Relaxed structures from a DFT study of interstitial H at the coincidence interface of Si-terminated CoSi2(111) with Ta-terminated WC-type TaN(0001)

They can include metastable forms and reference structures, such as a clean host or a free molecule. Learned potentials proposed many of the starting structures, and made any amorphous part.

A periodic cell (Co35HN36Si70Ta48), relaxed in r2SCAN with the first 45 atoms held:
190
Lattice="9.3964 3.255 0 -7.5171 6.51 0 -0.1639 0.9145 26.5371" pbc="T T T"
Si 1.687 0.742 0.128
Si -0.131 4.011 0.103
Si 3.576 4.045 0.129
Si 7.318 3.988 0.099
Si -3.946 4.058 0.101
Si -2.024 7.272 0.135
Si 1.707 7.274 0.096
N 1.868 2.199 21.622
N -0.972 2.737 21.575
N 6.531 3.838 21.599
N 3.727 4.382 21.619
N 0.939 4.903 21.608
N -1.88 5.462 21.583
N -4.708 6.033 21.604
N 5.61 6.568 21.572
N -2.832 8.194 21.626
N 2.803 7.103 21.67
N -0.011 7.632 21.677
N 1.852 9.805 21.669
Ta 0.573 3.221 23.025
Ta 5.259 4.99 23.018
Ta -3.072 6.56 23.031
Ta -2.212 3.837 23.082
Ta 8.086 4.396 23.073
Ta 2.438 5.461 23.113
Ta -0.325 5.97 23.085
Ta -5.94 7.055 23.11
Ta 4.397 7.661 23.074
Ta -1.253 8.77 23.114
Ta 3.425 2.756 23.169
Ta 1.547 8.18 23.328
Si 5.187 3.729 25.204
Si 1.699 3.808 25.207
Si 3.328 7.011 25.234
Si -0.369 7.232 25.238
Si -4.138 7.261 25.209
Si 1.672 10.322 25.232
Si -2.219 3.852 25.54
Co -0.35 2.758 25.626
Co -2.204 6.015 25.647
Co 5.301 6.028 25.629
Co -5.937 5.936 25.697
Co 1.456 6.027 25.702
Co -0.284 9.345 25.703
Co 3.421 2.764 26.134
Si -0.177 1.841 1.573
Si -5.81 5.098 1.584
Si -2.041 5.108 1.58
Si 1.7 5.108 1.587
Si 5.46 5.116 1.574
Si -0.163 8.367 1.588
Si 3.588 1.851 1.791
Co -3.923 4.023 2.344
Co -0.174 4.011 2.347
Co 7.34 4.03 2.344
Co 1.673 0.745 2.377
Co 3.587 4.059 2.381
Co -2.013 7.259 2.386
Co 1.709 7.275 2.35
Si -2.053 2.938 3.151
Si 1.698 2.936 3.156
Si 5.476 2.945 3.155
Si -3.927 6.183 3.153
Si -0.147 6.171 3.158
Si 3.592 6.218 3.152
Si 1.681 9.435 3.157
Si 1.703 0.763 4.681
Si -3.927 4.023 4.662
Si -0.174 4.02 4.668
Si 3.585 4.022 4.686
Si 7.344 4.03 4.664
Si -2.043 7.281 4.691
Si 1.705 7.275 4.671
Co 1.704 2.932 5.443
Co 5.474 2.946 5.444
Co -3.923 6.195 5.437
Co 3.589 6.19 5.439
Co 1.698 9.447 5.444
Co -2.055 2.944 5.451
Co -0.169 6.187 5.452
Si -0.179 1.854 6.207
Si 3.593 1.857 6.204
Si -2.047 5.109 6.229
Si 1.71 5.104 6.209
Si 5.469 5.112 6.231
Si -0.172 8.36 6.218
Si 3.59 8.363 6.174
Si 1.696 2.935 7.731
Si -2.078 2.957 7.745
Si 5.483 2.959 7.73
Si -3.896 6.218 7.723
Si -0.172 6.185 7.75
Si 3.59 6.166 7.729
Si 1.705 9.441 7.733
Co -0.217 1.868 8.528
Co 3.618 1.89 8.513
Co 1.712 5.089 8.515
Co 3.638 8.338 8.459
Co -0.185 8.361 8.53
Co -2.053 5.116 8.557
Co 5.461 5.108 8.566
Si -5.805 7.274 9.108
Si 1.734 7.28 9.206
Si -3.901 4.015 9.337
Si -0.176 4.039 9.327
Si 3.579 4.034 9.335
Si 7.329 4.009 9.316
Si -2.057 7.283 9.334
Si 3.647 8.353 10.707
Si -0.209 1.865 10.772
Si 3.564 1.863 10.764
Si -2.049 5.125 10.808
Si 1.714 5.111 10.769
Si 5.461 5.105 10.829
Si -0.186 8.379 10.772
Co -5.847 7.287 11.317
Co 1.791 7.329 11.473
Co -0.17 4.103 11.748
Co 7.246 3.917 11.775
Co 3.527 4.104 11.803
Co -2.111 7.251 11.785
Co -3.802 3.959 11.851
Si -0.041 6.363 12.056
Si -1.933 2.771 12.232
Si 1.71 2.812 12.227
Si 5.301 2.933 12.171
Si -4.181 6.196 12.238
Si 3.628 6.294 12.164
Si 1.792 9.521 12.227
H -1.931 5.47 13.47
Ta 5.32 4.937 14.138
Ta 3.438 2.788 14.301
Ta 8.125 4.356 14.336
Ta 2.454 5.456 14.312
Ta -5.953 7.12 14.26
Ta 4.392 7.665 14.334
Ta 0.545 3.309 14.409
Ta -2.227 3.865 14.439
Ta 1.553 8.114 14.361
Ta -1.217 8.682 14.357
Ta -0.353 5.981 14.458
Ta -3.115 6.592 14.456
N 3.744 4.386 15.745
N 1.864 2.225 15.791
N 6.557 3.841 15.769
N -4.717 6.025 15.818
N 5.598 6.556 15.797
N 2.809 7.076 15.813
N -2.822 8.203 15.846
N 1.868 9.793 15.789
N -0.981 2.739 15.852
N 0.92 4.913 15.873
N -1.909 5.472 15.915
N -0.001 7.626 15.871
Ta 5.302 4.923 17.218
Ta -5.972 7.096 17.25
Ta 3.429 2.759 17.25
Ta 0.607 3.29 17.279
Ta -2.22 3.831 17.29
Ta 8.123 4.375 17.258
Ta 2.492 5.466 17.26
Ta -0.326 6.009 17.313
Ta -3.158 6.563 17.298
Ta 4.359 7.637 17.259
Ta 1.555 8.179 17.281
Ta -1.268 8.727 17.273
N 1.866 2.207 18.715
N -0.962 2.743 18.721
N 6.554 3.84 18.704
N 3.74 4.382 18.704
N 0.931 4.922 18.728
N -1.896 5.467 18.735
N -4.726 6.012 18.718
N 5.608 6.548 18.706
N 2.799 7.096 18.732
N -0.011 7.644 18.745
N -2.838 8.193 18.727
N 1.861 9.802 18.727
Ta 5.299 4.923 20.147
Ta 3.426 2.756 20.182
Ta 0.612 3.291 20.164
Ta -2.214 3.837 20.163
Ta 8.118 4.372 20.172
Ta 2.491 5.469 20.184
Ta -0.321 6.01 20.191
Ta -3.151 6.558 20.17
Ta -5.974 7.094 20.182
Ta 4.36 7.645 20.173
Ta 1.549 8.18 20.232
Ta -1.27 8.722 20.189

A periodic cell (Co35HN36Si70Ta48), relaxed in r2SCAN with the first 45 atoms held:
190
Lattice="9.3964 3.255 0 -7.5171 6.51 0 -0.1639 0.9145 26.5371" pbc="T T T"
Si 1.687 0.742 0.128
Si -0.131 4.011 0.103
Si 3.576 4.045 0.129
Si 7.318 3.988 0.099
Si -3.946 4.058 0.101
Si -2.024 7.272 0.135
Si 1.707 7.274 0.096
N 1.868 2.199 21.622
N -0.972 2.737 21.575
N 6.531 3.838 21.599
N 3.727 4.382 21.619
N 0.939 4.903 21.608
N -1.88 5.462 21.583
N -4.708 6.033 21.604
N 5.61 6.568 21.572
N -2.832 8.194 21.626
N 2.803 7.103 21.67
N -0.011 7.632 21.677
N 1.852 9.805 21.669
Ta 0.573 3.221 23.025
Ta 5.259 4.99 23.018
Ta -3.072 6.56 23.031
Ta -2.212 3.837 23.082
Ta 8.086 4.396 23.073
Ta 2.438 5.461 23.113
Ta -0.325 5.97 23.085
Ta -5.94 7.055 23.11
Ta 4.397 7.661 23.074
Ta -1.253 8.77 23.114
Ta 3.425 2.756 23.169
Ta 1.547 8.18 23.328
Si 5.187 3.729 25.204
Si 1.699 3.808 25.207
Si 3.328 7.011 25.234
Si -0.369 7.232 25.238
Si -4.138 7.261 25.209
Si 1.672 10.322 25.232
Si -2.219 3.852 25.54
Co -0.35 2.758 25.626
Co -2.204 6.015 25.647
Co 5.301 6.028 25.629
Co -5.937 5.936 25.697
Co 1.456 6.027 25.702
Co -0.284 9.345 25.703
Co 3.421 2.764 26.134
Si -0.178 1.804 1.572
Si -2.039 5.071 1.579
Si 1.7 5.068 1.587
Si 5.462 5.078 1.575
Si -0.162 8.329 1.588
Si 3.586 8.317 1.583
Si 3.586 1.797 1.791
Co -3.924 3.98 2.342
Co -0.172 3.966 2.346
Co 7.34 3.984 2.343
Co 1.668 0.699 2.38
Co 3.589 4.009 2.38
Co -2.012 7.214 2.389
Co 1.709 7.228 2.351
Si -2.053 2.887 3.144
Si 3.594 6.165 3.147
Si 1.7 2.884 3.156
Si 5.477 2.891 3.161
Si -3.928 6.131 3.153
Si -0.147 6.118 3.16
Si 1.679 9.381 3.157
Si -3.928 3.933 4.659
Si -0.171 3.923 4.665
Si 3.594 3.921 4.689
Si 7.343 3.929 4.662
Si -5.818 7.172 4.681
Si -2.04 7.177 4.694
Si 1.71 7.175 4.671
Co -2.059 2.843 5.437
Co 1.711 2.828 5.443
Co -3.928 6.097 5.437
Co 3.598 6.088 5.436
Co 1.694 9.335 5.445
Co 5.48 2.834 5.453
Co -0.163 6.083 5.454
Si -0.18 1.745 6.176
Si 3.596 1.748 6.215
Si -2.049 5.002 6.212
Si 1.718 4.996 6.203
Si 5.473 4.997 6.231
Si -0.17 8.242 6.239
Si 3.589 8.254 6.189
Si -2.076 2.803 7.733
Si 1.707 2.779 7.731
Si 5.495 2.798 7.741
Si 3.603 6.017 7.729
Si -3.917 6.062 7.724
Si 1.707 9.253 7.733
Si -0.171 6.038 7.752
Co -0.22 1.668 8.468
Co 3.631 1.722 8.534
Co 1.725 4.947 8.502
Co -2.071 4.964 8.528
Co 3.623 8.168 8.488
Co 5.47 4.948 8.565
Co -0.173 8.192 8.566
Si -5.812 7.119 9.11
Si -0.176 3.845 9.207
Si 7.325 3.828 9.336
Si -3.909 3.852 9.338
Si 3.589 3.869 9.32
Si 1.731 7.111 9.288
Si -2.039 7.107 9.352
Si -0.211 1.619 10.719
Si 1.742 4.911 10.747
Si 3.631 8.165 10.743
Si 3.592 1.669 10.781
Si -2.058 4.918 10.788
Si 5.473 4.912 10.831
Si -0.167 8.143 10.823
Co -5.808 7.092 11.317
Co -0.175 3.773 11.472
Co 1.772 7.132 11.642
Co 7.223 3.719 11.844
Co -3.813 3.787 11.813
Co 3.535 3.921 11.784
Co -2.015 7.015 11.848
Si -0.027 5.879 12.022
Si -1.934 2.618 12.196
Si 1.7 2.618 12.22
Si 5.274 2.726 12.201
Si -4.099 6.006 12.242
Si 3.658 6.101 12.162
Si 1.819 9.402 12.236
H -0.002 7.689 13.467
Ta 5.315 4.944 14.132
Ta 3.419 2.817 14.32
Ta 8.133 4.38 14.343
Ta 2.434 5.488 14.322
Ta -5.945 7.129 14.254
Ta 4.393 7.665 14.307
Ta 0.538 3.357 14.368
Ta -2.219 3.907 14.361
Ta -3.102 6.624 14.441
Ta 1.576 8.173 14.431
Ta -1.235 8.739 14.425
Ta -0.37 6.063 14.451
N 1.853 2.246 15.782
N -0.982 2.775 15.822
N 6.565 3.881 15.792
N 3.739 4.413 15.756
N -4.712 6.036 15.803
N 5.609 6.578 15.762
N 2.808 7.101 15.834
N 1.874 9.823 15.814
N 0.907 4.944 15.857
N -1.908 5.498 15.895
N -0.006 7.666 15.907
N -2.834 8.235 15.859
Ta 5.302 4.948 17.217
Ta -5.969 7.116 17.249
Ta 3.424 2.781 17.255
Ta 0.605 3.312 17.264
Ta -2.218 3.855 17.265
Ta 8.125 4.402 17.261
Ta 2.489 5.485 17.262
Ta -0.331 6.028 17.313
Ta -3.156 6.58 17.29
Ta 4.363 7.655 17.251
Ta 1.557 8.2 17.305
Ta -1.273 8.752 17.294
N 1.864 2.222 18.713
N -0.963 2.761 18.713
N 6.554 3.861 18.709
N 3.738 4.398 18.706
N 0.928 4.935 18.726
N -1.898 5.478 18.73
N -4.724 6.025 18.714
N 5.611 6.565 18.699
N 2.802 7.109 18.736
N -2.841 8.205 18.732
N 1.863 9.82 18.733
N -0.012 7.656 18.754
Ta 5.299 4.932 20.147
Ta 3.425 2.764 20.183
Ta 0.611 3.299 20.161
Ta -2.214 3.845 20.157
Ta 8.119 4.381 20.172
Ta 2.49 5.477 20.185
Ta -0.321 6.016 20.191
Ta -3.151 6.565 20.169
Ta -5.973 7.102 20.182
Ta 4.362 7.652 20.171
Ta 1.549 8.187 20.237
Ta -1.271 8.729 20.193

A periodic cell (Co35HN36Si70Ta48), relaxed in r2SCAN with the first 45 atoms held:
190
Lattice="9.3964 3.255 0 -7.5171 6.51 0 -0.1639 0.9145 26.5371" pbc="T T T"
Si 1.687 0.742 0.128
Si -0.131 4.011 0.103
Si 3.576 4.045 0.129
Si 7.318 3.988 0.099
Si -3.946 4.058 0.101
Si -2.024 7.272 0.135
Si 1.707 7.274 0.096
N 1.868 2.199 21.622
N -0.972 2.737 21.575
N 6.531 3.838 21.599
N 3.727 4.382 21.619
N 0.939 4.903 21.608
N -1.88 5.462 21.583
N -4.708 6.033 21.604
N 5.61 6.568 21.572
N -2.832 8.194 21.626
N 2.803 7.103 21.67
N -0.011 7.632 21.677
N 1.852 9.805 21.669
Ta 0.573 3.221 23.025
Ta 5.259 4.99 23.018
Ta -3.072 6.56 23.031
Ta -2.212 3.837 23.082
Ta 8.086 4.396 23.073
Ta 2.438 5.461 23.113
Ta -0.325 5.97 23.085
Ta -5.94 7.055 23.11
Ta 4.397 7.661 23.074
Ta -1.253 8.77 23.114
Ta 3.425 2.756 23.169
Ta 1.547 8.18 23.328
Si 5.187 3.729 25.204
Si 1.699 3.808 25.207
Si 3.328 7.011 25.234
Si -0.369 7.232 25.238
Si -4.138 7.261 25.209
Si 1.672 10.322 25.232
Si -2.219 3.852 25.54
Co -0.35 2.758 25.626
Co -2.204 6.015 25.647
Co 5.301 6.028 25.629
Co -5.937 5.936 25.697
Co 1.456 6.027 25.702
Co -0.284 9.345 25.703
Co 3.421 2.764 26.134
Si -0.21 1.842 1.572
Si -2.077 5.109 1.581
Si 1.667 5.108 1.588
Si 5.427 5.117 1.575
Si -0.197 8.369 1.588
Si 3.553 8.353 1.584
Si 3.541 1.852 1.79
Co -3.964 4.023 2.346
Co -0.216 4.012 2.346
Co 7.301 4.031 2.343
Co 1.63 0.743 2.378
Co 3.547 4.061 2.38
Co -2.058 7.262 2.383
Co 1.668 7.274 2.351
Si 1.65 2.937 3.15
Si 5.428 2.947 3.15
Si -2.1 2.938 3.15
Si -3.975 6.183 3.153
Si -0.196 6.172 3.154
Si 3.544 6.217 3.157
Si 1.634 9.435 3.156
Si 1.614 0.766 4.679
Si -4.017 4.024 4.667
Si -0.265 4.022 4.666
Si 3.496 4.029 4.684
Si 7.261 4.032 4.663
Si -2.134 7.283 4.689
Si 1.617 7.275 4.672
Co 1.609 2.938 5.432
Co 5.383 2.953 5.435
Co -4.019 6.196 5.438
Co -0.267 6.187 5.448
Co 3.493 6.192 5.448
Co 1.61 9.447 5.443
Co -2.148 2.944 5.451
Si -0.276 1.854 6.204
Si 3.495 1.861 6.18
Si -2.15 5.111 6.226
Si 1.607 5.107 6.214
Si 5.367 5.116 6.233
Si -0.27 8.361 6.203
Si 3.493 8.363 6.187
Si 1.538 2.947 7.718
Si -2.214 2.957 7.746
Si 5.344 2.967 7.723
Si -4.043 6.214 7.726
Si -0.311 6.191 7.749
Si 3.449 6.165 7.739
Si 1.572 9.444 7.731
Co -0.36 1.868 8.526
Co 3.452 1.914 8.47
Co 1.559 5.088 8.526
Co 3.479 8.331 8.484
Co -0.322 8.373 8.503
Co -2.195 5.112 8.553
Co 5.322 5.114 8.57
Si -5.942 7.278 9.098
Si 1.566 7.274 9.231
Si -4.053 4.024 9.34
Si -0.329 4.032 9.34
Si 7.185 4.012 9.319
Si 3.427 4.051 9.34
Si -2.22 7.302 9.269
Si 3.374 1.9 10.718
Si 3.451 8.327 10.732
Si -0.371 8.385 10.748
Si -0.368 1.854 10.777
Si -2.228 5.128 10.818
Si 1.521 5.103 10.779
Si 5.288 5.117 10.836
Co -6.012 7.257 11.303
Co 1.533 7.277 11.512
Co -2.351 7.323 11.602
Co 7.105 3.919 11.782
Co -3.972 3.972 11.84
Co -0.345 4.074 11.789
Co 3.369 4.151 11.835
Si -0.438 6.365 12.04
Si -2.133 2.768 12.206
Si 1.595 2.754 12.223
Si 5.152 2.947 12.152
Si -4.303 6.215 12.227
Si 3.439 6.358 12.219
Si 1.632 9.491 12.224
H 0.963 4.901 13.46
Ta 5.343 4.942 14.136
Ta 3.445 2.775 14.301
Ta 8.125 4.37 14.318
Ta -5.963 7.119 14.253
Ta 4.424 7.674 14.349
Ta -1.21 8.676 14.313
Ta 0.586 3.316 14.446
Ta -2.17 3.913 14.402
Ta 2.534 5.451 14.409
Ta -3.072 6.578 14.398
Ta 1.586 8.115 14.373
Ta -0.298 5.978 14.467
N 1.882 2.213 15.806
N 6.577 3.841 15.75
N 3.776 4.368 15.783
N -4.689 6.032 15.802
N 5.636 6.559 15.781
N 2.841 7.086 15.84
N -2.799 8.196 15.82
N 1.877 9.796 15.784
N -0.957 2.748 15.852
N 0.956 4.914 15.91
N -1.872 5.487 15.898
N 0.016 7.634 15.866
Ta 5.326 4.924 17.218
Ta -5.954 7.094 17.247
Ta 3.451 2.754 17.252
Ta 0.626 3.286 17.294
Ta -2.197 3.837 17.277
Ta 8.14 4.377 17.252
Ta 2.516 5.466 17.289
Ta -0.308 6.013 17.317
Ta -3.136 6.562 17.279
Ta 4.385 7.641 17.26
Ta 1.571 8.181 17.285
Ta -1.251 8.728 17.26
N 1.881 2.203 18.719
N -0.952 2.743 18.72
N 6.567 3.84 18.701
N 3.758 4.378 18.711
N 0.942 4.923 18.739
N -1.885 5.468 18.732
N -4.71 6.014 18.714
N 5.626 6.551 18.703
N 2.813 7.1 18.739
N 0.001 7.646 18.744
N -2.823 8.19 18.721
N 1.872 9.804 18.726
Ta 5.308 4.924 20.147
Ta 3.435 2.755 20.183
Ta 0.619 3.29 20.168
Ta -2.206 3.838 20.16
Ta 8.125 4.372 20.17
Ta 2.498 5.47 20.191
Ta -0.315 6.011 20.192
Ta -3.143 6.559 20.166
Ta -5.966 7.094 20.181
Ta 4.369 7.646 20.173
Ta 1.555 8.181 20.233
Ta -1.264 8.722 20.185

A periodic cell (Co35HN36Si70Ta48), relaxed in r2SCAN with the first 45 atoms held:
190
Lattice="9.3964 3.255 0 -7.5171 6.51 0 -0.1639 0.9145 26.5371" pbc="T T T"
Si 1.687 0.742 0.128
Si -0.131 4.011 0.103
Si 3.576 4.045 0.129
Si 7.318 3.988 0.099
Si -3.946 4.058 0.101
Si -2.024 7.272 0.135
Si 1.707 7.274 0.096
N 1.868 2.199 21.622
N -0.972 2.737 21.575
N 6.531 3.838 21.599
N 3.727 4.382 21.619
N 0.939 4.903 21.608
N -1.88 5.462 21.583
N -4.708 6.033 21.604
N 5.61 6.568 21.572
N -2.832 8.194 21.626
N 2.803 7.103 21.67
N -0.011 7.632 21.677
N 1.852 9.805 21.669
Ta 0.573 3.221 23.025
Ta 5.259 4.99 23.018
Ta -3.072 6.56 23.031
Ta -2.212 3.837 23.082
Ta 8.086 4.396 23.073
Ta 2.438 5.461 23.113
Ta -0.325 5.97 23.085
Ta -5.94 7.055 23.11
Ta 4.397 7.661 23.074
Ta -1.253 8.77 23.114
Ta 3.425 2.756 23.169
Ta 1.547 8.18 23.328
Si 5.187 3.729 25.204
Si 1.699 3.808 25.207
Si 3.328 7.011 25.234
Si -0.369 7.232 25.238
Si -4.138 7.261 25.209
Si 1.672 10.322 25.232
Si -2.219 3.852 25.54
Co -0.35 2.758 25.626
Co -2.204 6.015 25.647
Co 5.301 6.028 25.629
Co -5.937 5.936 25.697
Co 1.456 6.027 25.702
Co -0.284 9.345 25.703
Co 3.421 2.764 26.134
Si -0.175 1.838 1.574
Si -5.807 5.095 1.585
Si -2.038 5.105 1.581
Si 1.702 5.105 1.588
Si 5.463 5.113 1.575
Si -0.161 8.365 1.589
Si 3.591 1.847 1.792
Co -3.92 4.02 2.345
Co -0.171 4.008 2.349
Co 7.343 4.027 2.345
Co 1.675 0.741 2.379
Co 3.59 4.055 2.382
Co -2.01 7.255 2.387
Co 1.711 7.271 2.352
Si -2.049 2.934 3.153
Si 1.703 2.931 3.159
Si 5.479 2.941 3.158
Si -3.924 6.179 3.155
Si -0.144 6.167 3.16
Si 3.596 6.214 3.152
Si 1.684 9.431 3.16
Si -3.921 4.018 4.664
Si -0.165 4.012 4.671
Si 3.593 4.015 4.688
Si 7.349 4.024 4.667
Si -5.81 7.264 4.684
Si -2.036 7.272 4.693
Si 1.71 7.267 4.673
Co 1.715 2.922 5.448
Co 5.48 2.937 5.447
Co -3.917 6.189 5.44
Co 3.596 6.183 5.439
Co 1.701 9.439 5.449
Co -2.047 2.939 5.453
Co -0.163 6.178 5.455
Si -0.171 1.846 6.207
Si 3.601 1.848 6.216
Si -2.041 5.102 6.236
Si 1.718 5.095 6.21
Si 5.477 5.105 6.23
Si -0.166 8.35 6.226
Si 3.595 8.355 6.176
Si 1.714 2.92 7.738
Si 5.493 2.949 7.732
Si -3.891 6.205 7.727
Si 3.599 6.155 7.73
Si 1.71 9.427 7.739
Si -2.064 2.951 7.75
Si -0.163 6.171 7.751
Co -0.202 1.855 8.524
Co 3.638 1.871 8.534
Co 1.72 5.077 8.516
Co -0.182 8.341 8.541
Co 3.645 8.327 8.461
Co -2.046 5.111 8.569
Co 5.473 5.1 8.56
Si -5.798 7.262 9.124
Si 1.745 7.267 9.21
Si -3.895 4.006 9.34
Si -0.169 4.025 9.327
Si 3.593 4.023 9.328
Si 7.341 3.995 9.311
Si -2.043 7.264 9.35
Si 3.654 8.345 10.707
Si 3.594 1.835 10.781
Si -0.194 1.853 10.765
Si -2.047 5.114 10.828
Si 1.726 5.09 10.768
Si 5.477 5.096 10.82
Si -0.175 8.347 10.785
Co -5.824 7.282 11.34
Co 1.803 7.306 11.481
Co 7.264 3.896 11.74
Co -0.185 4.089 11.735
Co -3.807 3.956 11.837
Co 3.559 4.086 11.784
Co -2.096 7.196 11.921
Si -0.013 6.322 12.072
Si -1.941 2.75 12.229
Si 1.73 2.848 12.202
Si 5.33 2.913 12.168
Si 3.64 6.274 12.163
Si 1.8 9.492 12.209
Si -4.168 6.167 12.252
H 0.248 1.711 13.506
Ta 5.321 4.93 14.138
Ta 3.443 2.79 14.295
Ta 2.451 5.454 14.309
Ta -5.929 7.093 14.257
Ta 4.392 7.66 14.33
Ta 0.554 3.342 14.412
Ta -2.222 3.902 14.413
Ta 8.087 4.353 14.363
Ta -0.383 5.981 14.446
Ta 1.549 8.11 14.359
Ta -1.211 8.686 14.369
Ta -3.091 6.582 14.454
N 3.742 4.387 15.745
N 1.866 2.223 15.787
N -0.983 2.747 15.843
N 6.545 3.844 15.781
N -4.721 6.024 15.807
N 5.602 6.561 15.79
N 2.805 7.076 15.813
N -2.821 8.201 15.848
N 1.866 9.794 15.79
N 0.918 4.919 15.871
N -1.912 5.477 15.918
N -0.007 7.629 15.873
Ta 3.428 2.76 17.248
Ta 5.299 4.928 17.219
Ta -5.973 7.096 17.248
Ta 0.608 3.292 17.278
Ta -2.221 3.834 17.283
Ta 8.122 4.378 17.261
Ta 2.491 5.467 17.259
Ta -0.328 6.011 17.311
Ta -3.159 6.564 17.296
Ta 4.357 7.637 17.255
Ta 1.552 8.18 17.28
Ta -1.27 8.729 17.277
N 1.866 2.207 18.714
N -0.963 2.745 18.719
N 6.553 3.843 18.706
N 3.738 4.383 18.704
N 0.929 4.924 18.727
N -1.897 5.467 18.734
N -4.727 6.013 18.716
N 5.608 6.551 18.703
N 2.797 7.096 18.73
N -0.012 7.643 18.746
N -2.839 8.193 18.727
N 1.86 9.803 18.727
Ta 5.299 4.924 20.147
Ta 3.426 2.757 20.182
Ta 0.612 3.291 20.163
Ta -2.214 3.838 20.161
Ta 8.118 4.373 20.172
Ta 2.49 5.47 20.184
Ta -0.321 6.01 20.191
Ta -3.151 6.559 20.17
Ta -5.974 7.095 20.182
Ta 4.359 7.645 20.172
Ta 1.548 8.18 20.231
Ta -1.271 8.722 20.189
